Relaxed structures from a DFT study of an O vacancy near the interface of amorphous HfO2 on amorphous In3GaZn2O8

They can include metastable forms and reference structures, such as a clean host or a free molecule. Learned potentials proposed many of the starting structures, and made any amorphous part.

A reaction's end (Ga10H2Hf40In30O159Zn20, charge +2), relaxed in r2SCAN:
261
Lattice="11 0 0 0 11 0 0 0 26.6804" pbc="T T T"
O 4.386 5.729 0.345
In 1.739 9.255 0.297
O 5.091 10.995 0.515
Ga 0.845 4.081 0.747
O 3.488 8.252 0.73
O 10.51 5.384 0.917
In 9.632 1.836 0.957
Zn 5.059 1.867 1.071
O 0.423 7.772 1.137
O 7.003 5.295 1.428
Zn 6.917 7.391 1.448
O 7.439 9.649 1.487
O 8.867 7.336 1.614
In 9.628 9.39 1.805
O 0.569 2.618 1.915
O 0.706 10.198 1.929
In 1.853 0.951 2.028
O 1.946 5.037 1.998
In 4.855 9.493 1.961
In 3.659 6.491 2.11
Zn 7.225 0.418 2.26
In 8.878 5.245 2.33
O 3.55 2.163 2.386
Zn 5.915 4.111 2.446
Ga 0.74 6.444 2.417
O 9.239 0.404 2.477
O 6.389 2.257 2.522
O 9.116 3.183 2.761
O 5.382 7.597 2.767
O 3.125 10.399 2.948
Zn 3.01 3.78 3.307
O 2.126 7.314 3.317
O 4.585 5 3.476
O 5.785 10.698 3.52
O 10.52 5.873 3.669
In 1.561 9.225 3.749
Zn 4.275 0.884 3.769
O 10.282 9.077 3.903
Zn 7.728 2.409 3.964
In 10.954 3.414 3.964
O 0.663 1.297 4.238
O 7.893 5.597 4.233
In 9.941 0.121 4.51
In 5.762 6.552 4.646
In 9.231 7.357 4.63
O 1.834 3.862 4.827
O 8.001 0.674 4.934
O 7.272 8.059 4.866
In 6.624 9.913 5.276
O 3.473 1.372 5.398
O 7.04 3.062 5.678
O 9.781 3.671 5.655
O 3.854 6.866 5.741
O 1.857 9.155 5.816
Ga 8.063 4.626 5.851
In 1.518 1.355 6.185
In 2.575 5.251 6.192
O 6.289 5.461 6.331
O 4.724 9.687 6.333
O 10.698 0.065 6.501
O 9.866 7.935 6.518
Ga 3.381 8.412 6.592
Ga 4.199 0.408 6.787
Zn 5.44 3.555 6.789
Zn 0.282 9.174 6.935
In 7.573 1.38 6.959
O 7.458 10.297 7.139
O 5.502 1.542 7.36
O 0.978 5.551 7.449
O 3.758 4.16 7.455
O 8.756 5.31 7.482
In 10.53 4.009 7.662
O 2.677 0.392 7.799
O 0.797 2.315 7.938
Ga 9.052 7.098 7.884
O 9.031 2.314 8.082
Zn 6.362 6.042 8.118
O 2.946 8.076 8.412
In 10.282 0.543 8.517
O 6.269 4.025 8.727
O 7.463 7.57 8.716
O 0.509 9.726 8.843
Zn 1.353 6.683 8.969
In 6.945 9.686 9.025
O 10.326 7.038 9.232
Zn 5.307 1.287 9.352
Zn 2.047 2.067 9.388
In 2.597 9.974 9.39
O 7.17 0.942 9.521
In 4.288 4.448 9.48
In 7.958 3.358 9.636
O 9.038 9.95 9.645
O 4.795 10.355 9.591
O 5.269 6.393 9.735
O 3.935 2.46 9.904
O 10.019 4.245 9.862
O 2.633 5.602 10.192
Ga 10.489 8.78 10.233
O 10.357 1.094 10.488
In 3.662 7.389 10.579
O 2.265 0.526 10.724
Ga 9.671 5.962 10.672
O 1.277 7.855 10.71
In 6.914 7.097 11.034
In 8.393 0.427 11.137
O 7.908 5.264 11.064
O 6.545 9.135 11.108
O 1.523 3.024 11.196
O 9.074 7.676 11.314
O 8.273 2.535 11.547
In 10.461 2.883 11.537
O 3.421 9.134 11.644
Ga 5.035 10.139 11.555
Zn 0.726 0.338 11.816
In 3.539 1.939 11.94
O 10.82 9.639 12.016
In 2.028 4.829 12.078
O 5.407 0.896 12.2
O 4.005 4.051 12.175
O 10.836 5.573 12.178
O 5.177 6.827 12.437
H 10.201 4.889 12.589
Zn 7.936 4.089 12.705
In 1.428 8.392 12.755
O 8.07 10.68 13.03
O 10.806 1.464 13.121
In 9.132 8.778 13.108
H 9.504 3.99 13.207
Ga 4.95 5.18 13.232
O 2.226 6.5 13.478
O 2.582 1.03 13.568
O 5.153 9.896 13.662
O 6.468 4.314 13.816
O 1.126 4 13.925
O 7.601 7.649 13.887
Zn 5.752 8.073 13.876
O 10.731 7.717 14.017
Hf 6.351 0.433 14.192
Hf 0.261 5.842 14.444
Zn 3.361 10.429 14.353
Zn 9.757 0.697 14.62
Hf 1.155 2.091 14.653
O 2.286 8.802 14.723
O 4.276 5.334 14.987
O 5.215 1.973 15.057
O 0.482 0.008 15.389
O 8.068 0.466 15.385
O 9.54 5.44 15.377
Zn 7.995 6.686 15.45
Hf 3.165 7.049 15.432
O 10.361 2.458 15.546
O 4.935 7.998 15.666
Hf 5.771 3.945 15.769
O 1.432 6.053 16.05
O 2.428 2.432 16.195
O 5.848 10.793 16.162
O 3.108 10.773 16.308
O 7.463 2.854 16.37
Hf 9.273 3.78 16.546
O 6.789 5.513 16.466
Hf 1.362 9.815 16.655
Hf 4.352 1.247 16.839
O 7.693 7.967 16.993
Hf 5.847 8.972 17.201
Hf 7.793 0.936 17.308
O 4.622 3.441 17.34
O 2.623 7.881 17.387
O 10.819 8.232 17.372
O 0.166 4.188 17.581
O 9.503 10.727 17.665
Hf 2.044 3.354 17.907
Hf 0.923 6.615 17.977
O 9.259 2.164 18.204
O 8.732 4.814 18.186
O 5.953 1.312 18.295
Hf 9.063 8.826 18.33
Hf 7.091 6.066 18.4
O 5.385 7.439 18.475
O 4.546 9.937 18.533
O 7.253 10.06 18.498
O 1.291 10.716 18.466
O 3.362 1.886 18.66
O 2.282 5.165 18.837
O 0.896 2.193 19.111
Hf 10.504 0.603 19.234
O 6.031 4.806 19.362
Hf 5.236 3.017 19.461
Hf 10.123 3.744 19.465
O 8.388 7.247 19.512
Hf 3.711 8.196 19.451
O 10.758 5.907 19.583
O 1.557 7.7 19.745
O 10.079 9.491 19.97
Hf 5.941 10.761 20.043
Hf 2.518 0.7 20.105
O 6.837 2.408 20.488
O 4.526 1.067 20.725
O 9.842 1.989 20.692
O 8.729 4.54 20.71
O 3.673 6.622 20.746
O 2.729 9.733 20.742
Hf 1.59 5.751 20.781
O 5.117 9.09 20.928
O 0.642 0.209 21.01
O 0.516 4.003 21.086
O 4.304 3.716 21.158
Hf 9.331 6.377 21.185
Hf 0.721 9.106 21.232
O 7.389 10.669 21.369
O 2.305 1.941 21.728
O 0.16 6.995 21.92
Hf 7.527 3.462 21.971
Hf 0.313 2.134 22.123
O 8.053 7.632 22.109
Hf 4.464 5.505 22.282
O 6.468 5.193 22.393
O 2.31 5.639 22.635
Hf 3.936 9.145 22.629
Hf 4.164 2.162 22.671
Hf 8.226 9.546 22.684
O 1.994 8.583 22.841
O 10.247 9.417 22.796
O 4.213 0.047 23.12
O 8.918 5.396 23.084
O 6.222 2.356 23.23
O 8.94 2.616 23.258
O 4.857 7.384 23.299
O 0.615 0.676 23.738
O 4.079 4.047 23.653
O 0.472 3.255 23.83
Hf 7.296 6.596 23.824
Hf 1.379 6.902 23.896
O 7.3 8.657 24.284
O 8.641 10.934 24.26
Hf 9.759 4.21 24.548
O 3.228 1.839 24.569
Hf 7.541 1.709 24.68
Hf 10.523 10.254 24.721
O 6.151 0.196 24.924
O 10.957 5.914 24.933
O 3.782 9.2 24.861
O 5.78 5.789 24.997
O 2.827 6.319 25.104
Hf 4.143 0.124 25.275
Hf 1.199 1.89 25.292
O 0.609 8.513 25.259
O 8.065 3.516 25.471
O 8.424 6.261 25.508
Hf 3.882 4.309 25.624
Hf 4.523 7.381 25.609
Hf 7.293 9.898 26.096
O 10.862 0.561 26.221
O 10.614 3.119 26.198
O 9.303 9.148 26.23
O 5.321 3.131 26.345
O 2.187 3.508 26.297
Zn 6.782 4.68 26.305
Hf 10.042 7.111 26.379
O 2.401 0.306 26.519
O 7.938 0.97 26.646
O 6.065 8.288 26.579

A reaction's end (Ga10H2Hf40In30O159Zn20, charge +2), relaxed in r2SCAN:
261
Lattice="11 0 0 0 11 0 0 0 26.6804" pbc="T T T"
O 4.382 5.719 0.346
In 1.744 9.246 0.293
O 5.099 10.977 0.514
Ga 0.849 4.072 0.745
O 3.493 8.242 0.737
In 9.635 1.823 0.95
O 10.523 5.381 0.911
Zn 5.081 1.85 1.071
O 0.424 7.77 1.134
O 7.008 5.28 1.428
Zn 6.921 7.375 1.44
O 7.447 9.643 1.488
O 8.87 7.329 1.588
In 9.642 9.379 1.804
O 0.582 2.607 1.907
O 0.726 10.188 1.936
In 1.871 0.943 2.032
O 1.951 5.026 2.003
In 4.869 9.487 1.971
In 3.671 6.481 2.117
Zn 7.242 0.394 2.296
In 8.89 5.253 2.326
O 3.572 2.151 2.393
Ga 0.75 6.442 2.413
O 9.259 0.396 2.476
O 6.41 2.244 2.515
Zn 5.927 4.099 2.462
O 9.14 3.188 2.743
O 5.398 7.59 2.77
O 3.147 10.395 2.961
Zn 3.029 3.77 3.309
O 2.137 7.306 3.318
O 4.598 4.997 3.485
O 5.805 10.68 3.545
O 10.528 5.882 3.668
Zn 4.297 0.874 3.785
In 1.582 9.218 3.756
Zn 7.765 2.413 3.938
In 10.983 3.413 3.95
O 10.299 9.071 3.903
O 0.706 1.292 4.227
O 7.902 5.622 4.218
In 9.984 0.117 4.51
In 5.782 6.566 4.654
In 9.258 7.361 4.665
O 1.858 3.853 4.836
O 8.034 0.667 4.914
O 7.296 8.068 4.905
In 6.653 9.92 5.319
O 3.535 1.387 5.426
O 7.057 3.081 5.633
O 9.796 3.676 5.627
O 3.881 6.89 5.747
Ga 8.083 4.643 5.824
O 1.888 9.173 5.823
In 1.567 1.371 6.176
In 2.615 5.259 6.186
O 6.308 5.465 6.332
O 4.76 9.709 6.369
O 10.743 0.086 6.505
O 9.894 7.979 6.541
Ga 3.411 8.435 6.607
Ga 4.257 0.437 6.832
Zn 5.479 3.572 6.797
In 7.632 1.425 6.9
Zn 0.323 9.202 6.959
O 7.493 10.36 7.184
O 5.575 1.568 7.389
O 8.792 5.354 7.424
O 1.007 5.59 7.417
O 3.79 4.165 7.457
In 10.566 4.039 7.63
O 2.721 0.415 7.821
O 0.851 2.349 7.913
Ga 9.099 7.113 7.907
O 9.089 2.319 8.023
Zn 6.434 6.049 8.122
O 2.966 8.109 8.426
In 10.342 0.589 8.528
O 6.339 4.048 8.737
O 7.503 7.61 8.725
O 0.538 9.753 8.873
Zn 1.369 6.699 8.959
In 7.014 9.733 9.069
O 10.357 7.04 9.259
Zn 5.405 1.353 9.386
Zn 2.118 2.087 9.351
In 2.652 9.998 9.417
In 4.341 4.469 9.476
In 8.041 3.321 9.621
O 4.912 10.426 9.582
O 7.276 1.157 9.679
O 5.301 6.421 9.719
O 9.071 10.024 9.7
O 10.027 4.268 9.774
O 3.994 2.486 9.91
O 2.664 5.619 10.155
Ga 10.509 8.788 10.248
O 10.393 1.242 10.479
In 3.686 7.391 10.59
O 2.283 0.56 10.711
O 1.268 7.836 10.745
Ga 9.742 5.931 10.75
O 7.909 5.315 11.011
In 6.936 7.143 11.002
O 6.598 9.172 11.144
In 8.529 0.527 11.219
O 1.622 3.033 11.166
O 9.116 7.669 11.322
O 3.448 9.19 11.543
In 10.579 3.059 11.572
Ga 5.076 10.18 11.555
O 8.447 2.732 11.694
Zn 0.733 0.398 11.798
In 3.543 1.964 11.945
In 2.034 4.856 12.037
O 10.813 9.69 12.023
O 5.424 0.935 12.232
O 4.03 4.081 12.171
O 10.75 5.231 12.201
O 5.139 6.859 12.421
Zn 7.625 4.197 12.538
In 1.372 8.385 12.761
O 10.77 1.5 13.103
In 9.102 8.78 13.1
O 8.119 10.72 13.067
Ga 4.865 5.247 13.272
O 2.193 6.478 13.436
O 2.556 1.006 13.548
H 7.706 2.12 13.538
O 5.13 9.904 13.634
O 1.189 3.923 13.934
O 6.431 4.461 13.876
O 10.67 7.62 13.918
O 7.562 7.662 13.886
Zn 5.709 8.084 13.878
Hf 6.336 0.423 14.239
H 7.595 2.294 14.268
Hf 0.141 5.71 14.281
Zn 3.332 10.406 14.34
Zn 9.715 0.634 14.607
Hf 1.129 2.04 14.648
O 2.232 8.789 14.688
O 4.182 5.302 15.018
O 5.173 1.965 15.082
O 9.395 5.261 15.163
Zn 7.917 6.613 15.407
Hf 3.055 7.017 15.411
O 0.43 10.951 15.374
O 8.047 0.321 15.464
O 10.307 2.406 15.522
O 4.854 7.969 15.647
Hf 5.686 3.936 15.801
O 1.287 6.053 15.967
O 2.396 2.369 16.209
O 5.769 10.762 16.157
O 3.058 10.731 16.297
O 7.415 2.817 16.355
Hf 9.235 3.732 16.526
O 6.719 5.494 16.48
Hf 1.312 9.784 16.665
Hf 4.295 1.203 16.847
O 7.657 7.925 16.983
Hf 5.803 8.924 17.172
Hf 7.764 0.905 17.338
O 2.547 7.843 17.347
O 4.548 3.436 17.363
O 10.769 8.214 17.367
O 0.143 4.167 17.55
O 9.477 10.713 17.702
Hf 2.028 3.328 17.901
Hf 0.87 6.566 17.92
O 8.726 4.835 18.131
O 9.226 2.158 18.2
O 5.912 1.286 18.295
Hf 9.025 8.804 18.328
Hf 7.065 6.049 18.401
O 5.343 7.412 18.461
O 4.506 9.903 18.516
O 7.211 10.031 18.478
O 1.259 10.698 18.47
O 3.331 1.852 18.668
O 2.247 5.156 18.804
O 0.865 2.184 19.107
Hf 10.48 0.589 19.249
Hf 10.105 3.737 19.447
O 6.011 4.774 19.352
Hf 3.673 8.172 19.445
Hf 5.213 2.988 19.47
O 8.354 7.235 19.516
O 10.729 5.888 19.564
O 1.531 7.683 19.727
O 10.051 9.461 19.976
Hf 5.903 10.719 20.031
Hf 2.491 0.679 20.117
O 6.82 2.394 20.488
O 4.507 1.039 20.727
O 9.816 1.985 20.69
O 8.691 4.531 20.67
O 3.649 6.59 20.728
O 2.703 9.713 20.739
Hf 1.569 5.745 20.757
O 5.08 9.053 20.915
O 0.613 0.194 21.016
O 0.489 3.996 21.073
O 4.281 3.694 21.157
Hf 9.312 6.358 21.173
Hf 0.695 9.08 21.222
O 7.357 10.63 21.352
O 2.285 1.927 21.733
O 0.143 6.981 21.904
Hf 7.523 3.45 21.965
Hf 0.29 2.129 22.123
O 8.045 7.614 22.11
Hf 4.445 5.487 22.274
O 6.451 5.176 22.388
O 2.291 5.62 22.617
Hf 3.916 9.126 22.63
Hf 4.153 2.144 22.672
Hf 8.211 9.529 22.68
O 1.978 8.565 22.837
O 10.233 9.397 22.795
O 4.202 0.027 23.12
O 8.904 5.363 23.062
O 6.214 2.343 23.223
O 8.939 2.6 23.252
O 4.836 7.366 23.291
O 0.603 0.668 23.735
O 4.069 4.034 23.651
O 0.465 3.247 23.827
Hf 7.288 6.577 23.819
Hf 1.377 6.881 23.888
O 8.633 10.92 24.249
O 7.286 8.641 24.28
Hf 9.751 4.202 24.546
O 3.223 1.823 24.567
Hf 7.537 1.696 24.672
Hf 10.516 10.239 24.714
O 6.146 0.185 24.919
O 10.953 5.901 24.922
O 3.771 9.185 24.864
O 5.777 5.78 24.999
O 2.825 6.304 25.098
Hf 4.14 0.11 25.276
Hf 1.194 1.879 25.288
O 0.605 8.498 25.257
O 8.056 3.506 25.461
O 8.431 6.243 25.49
Hf 3.881 4.298 25.622
Hf 4.52 7.37 25.614
Hf 7.289 9.892 26.097
O 10.864 0.546 26.218
O 10.61 3.109 26.195
O 9.3 9.14 26.222
O 5.318 3.118 26.342
O 2.184 3.498 26.29
Zn 6.776 4.662 26.308
Hf 10.044 7.106 26.369
O 2.405 0.297 26.522
O 7.943 0.959 26.634
O 6.065 8.278 26.58

A reaction's end (Ga10H2Hf40In30O159Zn20, charge +2), relaxed in HSE06:
261
Lattice="11 0 0 0 11 0 0 0 26.6804" pbc="T T T"
O 4.362 5.771 0.342
In 1.724 9.249 0.293
O 5.067 0.003 0.529
Ga 0.835 4.077 0.75
O 3.483 8.281 0.73
O 10.51 5.391 0.917
In 9.641 1.826 0.959
Zn 5.077 1.869 1.093
O 0.412 7.784 1.127
O 7.028 5.304 1.433
Zn 6.914 7.397 1.437
O 7.446 9.664 1.48
O 8.868 7.356 1.592
In 9.633 9.396 1.806
O 0.596 2.596 1.905
O 0.716 10.203 1.929
In 1.887 0.942 1.981
O 1.945 5.056 1.971
In 4.848 9.512 1.976
In 3.668 6.515 2.116
Zn 7.228 0.398 2.317
In 8.897 5.268 2.342
O 3.562 2.151 2.41
Zn 5.938 4.121 2.446
Ga 0.742 6.456 2.404
O 9.25 0.409 2.479
O 6.431 2.267 2.518
O 9.168 3.208 2.761
O 5.383 7.621 2.767
O 3.12 10.403 2.952
Zn 3.025 3.806 3.269
O 2.129 7.34 3.283
O 4.604 5.027 3.454
O 5.78 10.692 3.557
O 10.512 5.941 3.658
In 1.564 9.231 3.744
Zn 4.248 0.867 3.809
Zn 7.776 2.423 3.95
O 10.286 9.097 3.901
In 10.992 3.39 3.976
O 7.909 5.631 4.226
O 0.666 1.309 4.281
In 9.963 0.124 4.513
In 5.774 6.573 4.65
In 9.243 7.384 4.655
O 1.853 3.938 4.775
O 8.024 0.663 4.926
O 7.282 8.081 4.88
In 6.637 9.92 5.319
O 3.478 1.347 5.455
O 9.81 3.689 5.64
O 7.084 3.08 5.655
O 3.859 6.881 5.729
Ga 8.098 4.649 5.826
O 1.88 9.185 5.804
In 1.535 1.265 6.216
In 2.605 5.247 6.19
O 6.316 5.474 6.316
O 4.744 9.704 6.344
O 10.704 0.054 6.515
O 9.899 7.943 6.532
Ga 3.4 8.43 6.587
Ga 4.246 0.417 6.846
Zn 5.501 3.574 6.796
In 7.625 1.414 6.92
Zn 0.312 9.184 6.951
O 7.458 10.353 7.184
O 5.566 1.558 7.367
O 3.816 4.187 7.442
O 8.793 5.339 7.434
O 1.024 5.527 7.453
In 10.558 4 7.644
O 2.728 0.367 7.858
O 0.844 2.302 7.915
Ga 9.136 7.082 7.914
O 9.069 2.295 8.056
Zn 6.472 6.028 8.113
O 2.978 8.092 8.404
In 10.327 0.576 8.535
O 7.541 7.588 8.727
O 6.355 4.036 8.751
O 0.535 9.751 8.861
Zn 1.413 6.674 8.969
In 7.046 9.71 9.076
O 10.402 7.027 9.258
Zn 5.402 1.315 9.364
Zn 2.12 2.032 9.361
In 4.351 4.453 9.449
In 2.647 9.934 9.442
O 4.944 10.383 9.579
O 7.268 1.106 9.669
In 8.02 3.311 9.687
O 5.33 6.391 9.714
O 9.087 10.023 9.705
O 10.015 4.24 9.768
O 4.006 2.475 9.893
O 2.714 5.617 10.184
Ga 10.529 8.783 10.232
O 10.429 1.217 10.48
In 3.748 7.364 10.608
O 2.329 0.502 10.736
Ga 9.781 5.909 10.743
O 1.338 7.913 10.711
In 6.973 7.072 10.977
O 7.978 5.277 11.119
O 6.634 9.107 11.143
In 8.536 0.54 11.207
O 1.636 2.983 11.173
O 9.142 7.655 11.284
Ga 5.128 10.14 11.528
In 10.591 3.057 11.55
O 3.534 9.139 11.562
O 8.466 2.656 11.672
Zn 0.731 0.372 11.762
In 3.575 1.939 11.914
In 2.068 4.812 12.045
O 10.825 9.661 12.036
O 10.942 5.289 12.085
O 5.438 0.893 12.225
O 4.023 4.033 12.196
O 5.215 6.793 12.423
Zn 8.028 4.202 12.799
In 1.332 8.299 12.754
In 9.097 8.742 13.041
O 10.812 1.496 13.113
O 8.178 10.717 13.06
Ga 4.974 5.16 13.232
O 2.191 6.442 13.464
O 2.64 1.007 13.564
H 9.414 4.26 13.68
O 5.188 9.889 13.665
O 6.453 4.258 13.828
O 1.179 3.864 13.932
O 10.646 7.543 13.867
O 7.595 7.702 13.948
Zn 5.727 8.042 13.879
Hf 6.33 0.452 14.207
Hf 0.106 5.63 14.282
Zn 3.377 10.338 14.333
Zn 9.699 0.559 14.485
H 9.897 3.009 14.538
Hf 1.221 1.955 14.615
O 2.191 8.79 14.663
O 4.291 5.34 14.992
O 5.175 1.965 15.071
O 0.41 0.061 15.415
O 8.038 0.488 15.391
O 10.18 2.603 15.381
Hf 3.041 6.984 15.37
Zn 8.069 6.748 15.48
O 4.821 7.993 15.639
O 9.624 5.584 15.661
Hf 5.735 3.921 15.759
O 1.346 5.979 15.968
O 2.363 2.386 16.225
O 5.809 10.799 16.168
O 3.059 10.755 16.275
O 7.38 2.806 16.418
O 6.963 5.378 16.464
Hf 9.063 3.915 16.683
Hf 1.329 9.791 16.657
Hf 4.303 1.242 16.852
O 7.591 7.94 17.027
Hf 5.748 8.96 17.163
Hf 7.742 0.917 17.314
O 4.586 3.412 17.326
O 2.475 7.882 17.303
O 10.728 8.234 17.362
O 0.067 4.128 17.598
O 9.433 10.71 17.689
Hf 1.963 3.34 17.906
Hf 0.825 6.575 17.876
O 9.237 2.155 18.17
O 5.897 1.285 18.317
Hf 8.992 8.817 18.347
O 8.637 4.784 18.356
Hf 6.996 6.097 18.399
O 5.29 7.415 18.43
O 1.247 10.691 18.45
O 4.469 9.909 18.511
O 7.176 10.031 18.485
O 3.317 1.897 18.668
O 2.206 5.17 18.777
O 0.863 2.155 19.119
Hf 10.465 0.578 19.234
O 5.938 4.822 19.332
Hf 5.196 3.009 19.464
Hf 10.101 3.704 19.51
O 8.315 7.226 19.518
Hf 3.638 8.178 19.456
O 10.713 5.889 19.568
O 1.51 7.689 19.709
O 10.027 9.478 19.971
Hf 5.875 10.715 20.026
Hf 2.479 0.693 20.104
O 6.803 2.457 20.489
O 4.49 1.047 20.718
O 9.821 1.952 20.691
Hf 1.547 5.759 20.739
O 3.618 6.587 20.718
O 2.681 9.719 20.732
O 8.757 4.499 20.802
O 5.043 9.047 20.901
O 0.611 0.189 20.997
O 0.519 3.977 21.066
O 4.28 3.7 21.173
Hf 9.294 6.366 21.182
Hf 0.682 9.086 21.22
O 7.319 10.633 21.351
O 2.279 1.913 21.733
O 0.124 6.992 21.896
Hf 7.466 3.479 21.999
Hf 0.294 2.116 22.125
O 8.033 7.634 22.112
Hf 4.412 5.501 22.286
O 6.427 5.216 22.393
O 2.265 5.639 22.607
Hf 3.895 9.141 22.632
Hf 4.141 2.151 22.676
Hf 8.198 9.548 22.676
O 1.959 8.573 22.827
O 10.22 9.415 22.79
O 4.207 0.037 23.123
O 8.882 5.417 23.109
O 6.19 2.349 23.248
O 8.902 2.627 23.262
O 4.808 7.387 23.284
O 0.593 0.677 23.73
O 4.049 4.043 23.66
O 0.434 3.245 23.825
Hf 7.275 6.607 23.829
Hf 1.357 6.892 23.887
O 8.625 10.932 24.242
O 7.284 8.666 24.275
O 3.207 1.818 24.566
Hf 9.73 4.215 24.551
Hf 7.536 1.707 24.682
Hf 10.508 10.25 24.712
O 6.14 0.204 24.944
O 10.936 5.917 24.928
O 3.754 9.204 24.852
O 5.755 5.808 24.999
O 2.817 6.324 25.085
Hf 4.133 0.119 25.28
Hf 1.18 1.898 25.282
O 0.6 8.518 25.253
O 8.038 3.524 25.462
O 8.404 6.273 25.514
Hf 3.861 4.341 25.63
Hf 4.504 7.401 25.619
Hf 7.297 9.907 26.098
O 10.858 0.564 26.204
O 10.594 3.121 26.204
O 9.302 9.159 26.221
O 2.165 3.516 26.278
Zn 6.77 4.697 26.309
O 5.281 3.179 26.396
Hf 10.024 7.116 26.382
O 2.388 0.298 26.521
O 7.96 0.975 26.626
O 6.059 8.304 26.568
